Relaxed structures from a DFT study of interstitial K at the Lomer edge dislocation in Si (Fd-3m)

They can include metastable forms and reference structures, such as a clean host or a free molecule. Learned potentials proposed many of the starting structures, and made any amorphous part.

The defect in the dipole's cell (KSi560, charge +1), relaxed in r2SCAN:
561
Lattice="19.118 -19.3038 -1.9265 19.1181 19.3038 1.9234 0 0 15.3992" pbc="T T T"
Si 17.492 -15.731 -0.05
Si 29.312 -4.697 -0.07
Si 19.211 -17.239 -0.002
Si 21.225 -15.864 -0.001
Si 15.904 -11.656 -0.004
Si 19.641 -11.717 -0.008
Si 23.467 -11.741 -0.005
Si 12.115 -11.565 0.002
Si 25.448 -10.389 -0.008
Si 10.193 -10.286 0.005
Si 14.041 -10.297 -0.001
Si 17.794 -10.298 -0.002
Si 21.562 -10.336 -0.006
Si 8.271 -6.465 0.002
Si 12.117 -6.466 0.002
Si 15.826 -6.305 0.002
Si 19.543 -6.175 0.005
Si 23.388 -6.188 -0.013
Si 27.336 -6.105 -0.031
Si 31.288 -6.104 -0.031
Si 10.194 -5.235 0.002
Si 6.488 -5.017 0.002
Si 13.9 -5.017 0.002
Si 17.582 -4.811 0.002
Si 21.412 -4.788 0.007
Si 25.286 -4.791 -0.029
Si 33.338 -4.792 -0.03
Si 9.003 -1.244 0.001
Si 11.385 -1.245 0.001
Si 5.405 -0.766 0
Si 14.981 -0.765 0
Si 1.534 -0.708 0.002
Si 18.854 -0.708 0
Si 22.727 -0.664 -0.001
Si 35.898 -0.664 -0.003
Si 26.662 -0.569 0.002
Si 31.961 -0.567 0
Si 29.313 -3.289 1.836
Si 27.149 -2.071 1.806
Si 31.477 -2.07 1.804
Si 23.972 2.276 1.817
Si 34.649 2.28 1.815
Si 18.789 -18.573 1.924
Si 21.401 -14.492 1.922
Si 17.617 -14.434 1.922
Si 19.56 -13.072 1.923
Si 23.399 -13.139 1.921
Si 15.844 -12.965 1.923
Si 10.194 -9.002 1.926
Si 14.044 -9.013 1.925
Si 17.79 -8.967 1.924
Si 21.555 -8.951 1.922
Si 25.443 -8.959 1.918
Si 29.312 -8.961 1.918
Si 8.26 -7.741 1.926
Si 12.127 -7.741 1.926
Si 15.89 -7.622 1.925
Si 23.474 -7.578 1.918
Si 19.636 -7.548 1.924
Si 27.373 -7.526 1.912
Si 10.194 -3.989 1.926
Si 6.578 -3.716 1.926
Si 13.81 -3.716 1.926
Si 17.404 -3.452 1.927
Si 21.255 -3.405 1.937
Si 25.176 -3.401 1.891
Si 33.449 -3.401 1.89
Si 8.504 -2.475 1.926
Si 11.884 -2.476 1.926
Si 4.976 -2.096 1.926
Si 15.412 -2.096 1.925
Si 19.218 -2.044 1.928
Si 23.122 -2 1.926
Si 35.502 -2 1.924
Si 7.938 1.889 1.925
Si 12.45 1.889 1.925
Si 3.941 2.021 1.925
Si 16.447 2.022 1.924
Si 20.296 2.065 1.923
Si 27.479 2.405 1.935
Si 31.139 2.407 1.936
Si 10.193 3.097 1.925
Si 6.045 3.336 1.924
Si 14.341 3.336 1.924
Si 18.281 3.441 1.924
Si 22.015 3.573 1.876
Si 25.657 3.81 1.859
Si 32.96 3.809 1.858
Si 8.256 7.463 1.921
Si 12.131 7.463 1.921
Si 16.038 7.562 1.922
Si 19.865 7.587 1.918
Si 23.6 7.648 1.92
Si 27.391 7.738 1.928
Si 10.194 8.9 1.918
Si 14.057 8.915 1.919
Si 17.943 8.968 1.921
Si 21.711 9.007 1.923
Si 25.464 9.007 1.923
Si 23.68 12.998 1.926
Si 16.119 13.116 1.914
Si 19.963 13.128 1.929
Si 18.094 14.517 1.932
Si 21.923 14.493 1.927
Si 29.308 3.785 2.068
Si 19.215 -17.238 3.848
Si 21.228 -15.862 3.848
Si 23.468 -11.741 3.848
Si 12.116 -11.565 3.849
Si 25.448 -10.387 3.846
Si 10.194 -10.287 3.847
Si 21.562 -10.335 3.849
Si 19.54 -6.181 3.848
Si 23.398 -6.179 3.844
Si 27.343 -6.093 3.843
Si 31.28 -6.093 3.844
Si 10.193 -5.235 3.85
Si 6.487 -5.017 3.85
Si 13.9 -5.018 3.85
Si 17.581 -4.813 3.849
Si 21.41 -4.797 3.847
Si 25.299 -4.773 3.838
Si 33.324 -4.773 3.838
Si 29.311 -4.662 3.835
Si 9.002 -1.241 3.849
Si 11.386 -1.242 3.849
Si 26.725 -1.052 3.823
Si 31.905 -1.05 3.822
Si 5.393 -0.762 3.849
Si 14.994 -0.761 3.849
Si 1.496 -0.688 3.85
Si 18.892 -0.688 3.848
Si 22.869 -0.604 3.846
Si 35.752 -0.603 3.842
Si 7.536 0.542 3.849
Si 12.851 0.542 3.849
Si 3.583 0.674 3.85
Si 16.804 0.675 3.848
Si 20.718 0.732 3.848
Si 24.359 1.202 3.845
Si 26.745 1.239 3.849
Si 31.88 1.241 3.848
Si 34.264 1.203 3.843
Si 10.194 4.559 3.848
Si 6.17 4.734 3.848
Si 14.217 4.733 3.848
Si 18.106 4.812 3.848
Si 21.889 4.869 3.848
Si 25.583 5.046 3.841
Si 33.039 5.045 3.839
Si 8.232 6.02 3.848
Si 12.155 6.02 3.848
Si 16.105 6.164 3.848
Si 19.946 6.232 3.848
Si 23.661 6.34 3.847
Si 31.23 6.459 3.849
Si 14.063 10.344 3.845
Si 21.715 10.339 3.849
Si 17.952 10.352 3.849
Si 16.032 11.725 3.845
Si 23.616 11.682 3.849
Si 12.133 11.778 3.838
Si 19.868 11.756 3.849
Si 17.498 -15.728 3.895
Si 15.903 -11.658 3.853
Si 19.641 -11.717 3.853
Si 14.041 -10.297 3.853
Si 17.793 -10.299 3.85
Si 8.271 -6.466 3.85
Si 12.116 -6.466 3.85
Si 15.826 -6.308 3.85
Si 29.31 5.208 3.852
Si 27.392 6.459 3.851
Si 25.462 10.291 3.85
Si 18.251 15.898 3.862
Si 22.102 15.852 3.852
Si 20.288 17.259 3.853
K 29.315 -0.025 5.095
Si 29.313 3.783 5.637
Si 18.846 -18.585 5.769
Si 21.4 -14.492 5.776
Si 17.629 -14.415 5.819
Si 19.569 -13.061 5.794
Si 23.4 -13.14 5.773
Si 15.86 -12.942 5.796
Si 10.193 -9.007 5.773
Si 14.044 -9.01 5.776
Si 17.788 -8.968 5.777
Si 25.444 -8.959 5.774
Si 29.312 -8.961 5.774
Si 21.554 -8.95 5.774
Si 8.262 -7.741 5.774
Si 12.125 -7.742 5.774
Si 15.889 -7.621 5.776
Si 23.475 -7.576 5.773
Si 19.635 -7.549 5.772
Si 27.373 -7.525 5.777
Si 10.193 -3.99 5.774
Si 6.579 -3.714 5.773
Si 13.809 -3.715 5.772
Si 17.399 -3.454 5.771
Si 21.246 -3.406 5.757
Si 25.138 -3.42 5.796
Si 33.487 -3.421 5.796
Si 29.312 -3.322 5.85
Si 8.505 -2.474 5.773
Si 11.883 -2.476 5.773
Si 4.977 -2.095 5.774
Si 15.41 -2.095 5.773
Si 19.213 -2.045 5.768
Si 23.108 -1.997 5.767
Si 35.517 -1.997 5.765
Si 7.938 1.889 5.773
Si 12.449 1.889 5.773
Si 3.943 2.022 5.774
Si 16.445 2.022 5.773
Si 20.292 2.066 5.773
Si 27.445 2.445 5.788
Si 31.181 2.442 5.788
Si 10.193 3.099 5.773
Si 6.046 3.338 5.774
Si 14.341 3.338 5.774
Si 18.278 3.442 5.773
Si 22.008 3.576 5.821
Si 25.628 3.837 5.836
Si 32.996 3.837 5.835
Si 8.256 7.464 5.774
Si 12.131 7.464 5.773
Si 16.037 7.563 5.774
Si 19.865 7.587 5.779
Si 23.602 7.647 5.776
Si 27.39 7.739 5.774
Si 10.194 8.9 5.772
Si 14.057 8.915 5.773
Si 17.943 8.967 5.775
Si 21.712 9.005 5.774
Si 25.464 9.007 5.777
Si 23.68 12.997 5.774
Si 16.108 13.125 5.771
Si 19.964 13.123 5.774
Si 18.095 14.508 5.772
Si 21.923 14.49 5.773
Si 27.096 -2.103 5.864
Si 31.529 -2.103 5.863
Si 23.965 2.278 5.873
Si 34.658 2.278 5.871
Si 29.312 5.089 7.605
Si 19.197 -17.247 7.698
Si 21.214 -15.867 7.697
Si 17.4 -15.826 7.699
Si 19.645 -11.709 7.714
Si 23.467 -11.741 7.7
Si 12.092 -11.578 7.688
Si 15.905 -11.646 7.719
Si 25.448 -10.388 7.7
Si 10.193 -10.274 7.707
Si 14.026 -10.309 7.692
Si 17.796 -10.292 7.709
Si 21.566 -10.33 7.706
Si 8.272 -6.465 7.698
Si 12.116 -6.464 7.697
Si 15.822 -6.309 7.701
Si 19.542 -6.173 7.69
Si 23.385 -6.188 7.706
Si 27.334 -6.107 7.721
Si 31.29 -6.107 7.721
Si 10.194 -5.234 7.699
Si 6.489 -5.015 7.698
Si 13.899 -5.016 7.697
Si 17.578 -4.812 7.697
Si 21.41 -4.786 7.687
Si 25.283 -4.793 7.724
Si 33.341 -4.794 7.724
Si 9.003 -1.244 7.699
Si 11.385 -1.245 7.699
Si 5.406 -0.765 7.699
Si 14.98 -0.765 7.698
Si 1.534 -0.707 7.697
Si 18.854 -0.707 7.697
Si 22.727 -0.663 7.697
Si 35.897 -0.663 7.695
Si 26.667 -0.565 7.682
Si 31.957 -0.563 7.68
Si 7.542 0.541 7.698
Si 12.844 0.541 7.698
Si 3.599 0.669 7.698
Si 16.788 0.669 7.697
Si 20.659 0.72 7.694
Si 24.508 0.797 7.678
Si 34.116 0.797 7.676
Si 28.095 1.265 7.732
Si 30.525 1.265 7.732
Si 10.194 4.558 7.699
Si 6.17 4.732 7.699
Si 14.217 4.732 7.699
Si 18.106 4.811 7.701
Si 21.877 4.889 7.744
Si 8.232 6.019 7.699
Si 12.155 6.019 7.699
Si 16.105 6.162 7.7
Si 19.937 6.244 7.72
Si 23.646 6.362 7.72
Si 27.444 6.439 7.682
Si 31.179 6.441 7.681
Si 14.063 10.345 7.7
Si 21.717 10.338 7.7
Si 25.462 10.294 7.7
Si 17.951 10.353 7.7
Si 16.031 11.727 7.699
Si 23.616 11.683 7.7
Si 12.132 11.778 7.703
Si 19.869 11.756 7.698
Si 22.106 15.85 7.696
Si 18.259 15.898 7.683
Si 20.293 17.259 7.693
Si 29.312 -4.704 7.767
Si 25.584 5.105 7.753
Si 33.038 5.105 7.751
Si 18.844 -18.591 9.623
Si 17.582 -14.474 9.623
Si 21.391 -14.498 9.622
Si 19.537 -13.097 9.622
Si 23.392 -13.145 9.621
Si 15.83 -12.98 9.629
Si 10.193 -8.99 9.626
Si 14.027 -9.027 9.625
Si 17.793 -8.951 9.622
Si 25.439 -8.964 9.63
Si 29.312 -8.963 9.629
Si 21.555 -8.944 9.626
Si 8.26 -7.734 9.625
Si 12.126 -7.734 9.625
Si 15.877 -7.63 9.623
Si 23.472 -7.577 9.63
Si 19.64 -7.536 9.619
Si 27.367 -7.533 9.64
Si 10.194 -3.991 9.624
Si 6.582 -3.718 9.624
Si 13.806 -3.719 9.624
Si 17.39 -3.457 9.623
Si 21.221 -3.429 9.621
Si 25.16 -3.358 9.621
Si 33.464 -3.358 9.621
Si 29.312 -3.144 9.619
Si 8.505 -2.476 9.624
Si 11.883 -2.477 9.624
Si 4.984 -2.097 9.624
Si 15.403 -2.097 9.623
Si 19.201 -2.05 9.622
Si 23.064 -2.017 9.622
Si 35.559 -2.017 9.621
Si 27.055 -1.914 9.616
Si 31.569 -1.914 9.613
Si 7.936 1.888 9.623
Si 12.451 1.888 9.624
Si 3.934 2.019 9.624
Si 16.454 2.019 9.623
Si 20.31 2.057 9.623
Si 24.1 2.111 9.621
Si 34.525 2.112 9.619
Si 10.193 3.098 9.623
Si 6.04 3.335 9.623
Si 14.346 3.335 9.623
Si 18.292 3.438 9.623
Si 22.107 3.477 9.625
Si 25.691 3.74 9.631
Si 32.933 3.739 9.63
Si 29.312 3.98 9.621
Si 8.256 7.463 9.625
Si 12.132 7.463 9.625
Si 16.038 7.563 9.625
Si 19.861 7.594 9.64
Si 23.599 7.659 9.642
Si 27.414 7.726 9.613
Si 10.194 8.899 9.627
Si 14.057 8.914 9.626
Si 17.94 8.973 9.632
Si 21.709 9.013 9.633
Si 25.479 8.994 9.616
Si 23.684 12.996 9.624
Si 16.121 13.116 9.632
Si 19.963 13.131 9.616
Si 18.095 14.518 9.613
Si 21.926 14.491 9.622
Si 27.61 2.485 9.662
Si 31.014 2.484 9.663
Si 19.196 -17.247 11.548
Si 21.213 -15.867 11.547
Si 17.399 -15.827 11.545
Si 19.64 -11.713 11.532
Si 23.461 -11.748 11.545
Si 15.905 -11.645 11.537
Si 25.441 -10.401 11.546
Si 10.194 -10.272 11.545
Si 17.796 -10.289 11.541
Si 21.559 -10.337 11.539
Si 15.82 -6.311 11.546
Si 19.536 -6.18 11.549
Si 23.397 -6.17 11.546
Si 27.347 -6.061 11.545
Si 31.277 -6.062 11.545
Si 17.575 -4.815 11.546
Si 21.402 -4.798 11.548
Si 25.292 -4.753 11.546
Si 33.332 -4.753 11.546
Si 29.312 -4.601 11.545
Si 9.003 -1.244 11.55
Si 11.385 -1.245 11.55
Si 5.407 -0.765 11.549
Si 14.979 -0.765 11.548
Si 1.535 -0.709 11.55
Si 18.852 -0.709 11.548
Si 22.728 -0.664 11.548
Si 35.897 -0.664 11.546
Si 26.659 -0.559 11.545
Si 31.964 -0.559 11.543
Si 7.542 0.541 11.548
Si 12.844 0.541 11.549
Si 3.599 0.667 11.549
Si 16.788 0.668 11.548
Si 20.661 0.713 11.548
Si 24.529 0.774 11.547
Si 34.095 0.774 11.545
Si 10.194 4.556 11.548
Si 6.165 4.73 11.548
Si 14.222 4.729 11.548
Si 18.115 4.806 11.548
Si 21.924 4.83 11.549
Si 8.23 6.015 11.547
Si 12.157 6.015 11.548
Si 16.112 6.157 11.547
Si 19.97 6.207 11.547
Si 25.478 10.277 11.549
Si 21.712 10.354 11.547
Si 23.629 11.674 11.547
Si 19.864 11.768 11.545
Si 22.115 15.846 11.547
Si 18.284 15.875 11.546
Si 20.305 17.253 11.546
Si 12.093 -11.575 11.567
Si 14.027 -10.307 11.559
Si 8.272 -6.465 11.552
Si 12.115 -6.466 11.552
Si 10.193 -5.234 11.55
Si 6.49 -5.016 11.551
Si 13.898 -5.017 11.551
Si 28.119 1.227 11.568
Si 30.503 1.226 11.569
Si 25.606 5.035 11.557
Si 33.017 5.035 11.556
Si 29.312 5.223 11.561
Si 23.675 6.325 11.552
Si 27.4 6.47 11.554
Si 31.222 6.471 11.552
Si 14.067 10.34 11.556
Si 17.951 10.359 11.552
Si 16.034 11.725 11.557
Si 12.138 11.771 11.566
Si 17.626 -14.416 13.428
Si 18.846 -18.587 13.476
Si 21.397 -14.495 13.47
Si 19.567 -13.063 13.452
Si 23.397 -13.144 13.471
Si 15.855 -12.947 13.457
Si 10.193 -9.005 13.479
Si 14.044 -9.008 13.475
Si 17.79 -8.964 13.474
Si 21.55 -8.953 13.465
Si 25.439 -8.964 13.461
Si 29.312 -8.963 13.461
Si 8.262 -7.74 13.477
Si 12.125 -7.741 13.477
Si 15.89 -7.619 13.474
Si 23.469 -7.582 13.462
Si 19.637 -7.544 13.476
Si 27.368 -7.532 13.452
Si 10.193 -3.99 13.475
Si 6.582 -3.717 13.476
Si 13.807 -3.718 13.476
Si 17.39 -3.459 13.473
Si 21.222 -3.428 13.474
Si 25.16 -3.36 13.47
Si 33.464 -3.361 13.47
Si 29.312 -3.145 13.47
Si 8.505 -2.476 13.475
Si 11.883 -2.477 13.475
Si 4.982 -2.096 13.475
Si 15.405 -2.096 13.474
Si 19.201 -2.052 13.474
Si 23.065 -2.018 13.473
Si 35.558 -2.018 13.471
Si 27.052 -1.916 13.47
Si 31.571 -1.916 13.468
Si 7.936 1.888 13.474
Si 12.451 1.888 13.474
Si 3.933 2.019 13.474
Si 16.454 2.018 13.473
Si 20.311 2.057 13.473
Si 24.101 2.112 13.474
Si 34.523 2.112 13.472
Si 27.616 2.464 13.491
Si 31.008 2.462 13.493
Si 10.193 3.097 13.473
Si 6.04 3.334 13.473
Si 14.347 3.334 13.473
Si 18.293 3.437 13.474
Si 22.108 3.477 13.472
Si 25.701 3.73 13.477
Si 32.922 3.729 13.476
Si 29.312 3.967 13.495
Si 8.254 7.457 13.472
Si 12.133 7.457 13.473
Si 16.044 7.556 13.472
Si 19.866 7.591 13.456
Si 23.6 7.66 13.461
Si 27.413 7.729 13.491
Si 10.194 8.89 13.472
Si 14.064 8.903 13.472
Si 17.946 8.966 13.466
Si 21.709 9.016 13.466
Si 25.478 8.997 13.484
Si 23.686 12.994 13.471
Si 16.109 13.134 13.473
Si 19.969 13.123 13.474
Si 18.103 14.507 13.473
Si 21.929 14.488 13.471
Si 7.541 0.541 15.399
Si 12.845 0.541 15.399
Si 3.599 0.668 15.401
Si 16.788 0.669 15.399
Si 20.659 0.717 15.401
Si 24.509 0.791 15.412
Si 34.116 0.792 15.411
Si 28.115 1.22 15.416
Si 30.504 1.219 15.418
Si 10.194 4.555 15.398
Si 6.168 4.73 15.398
Si 14.219 4.73 15.398
Si 18.109 4.81 15.396
Si 21.88 4.887 15.353
Si 25.589 5.097 15.354
Si 33.034 5.096 15.353
Si 8.231 6.016 15.398
Si 12.156 6.016 15.398
Si 16.108 6.158 15.398
Si 19.94 6.241 15.378
Si 23.65 6.358 15.381
Si 27.444 6.438 15.418
Si 31.18 6.439 15.417
Si 14.067 10.34 15.388
Si 17.956 10.349 15.392
Si 21.715 10.341 15.398
Si 25.461 10.295 15.4
Si 16.037 11.721 15.389
Si 23.615 11.685 15.399
Si 12.138 11.771 15.378
Si 19.867 11.759 15.401
Si 22.116 15.844 15.398
Si 18.284 15.875 15.4
Si 20.305 17.252 15.398
Si 29.311 5.09 15.501
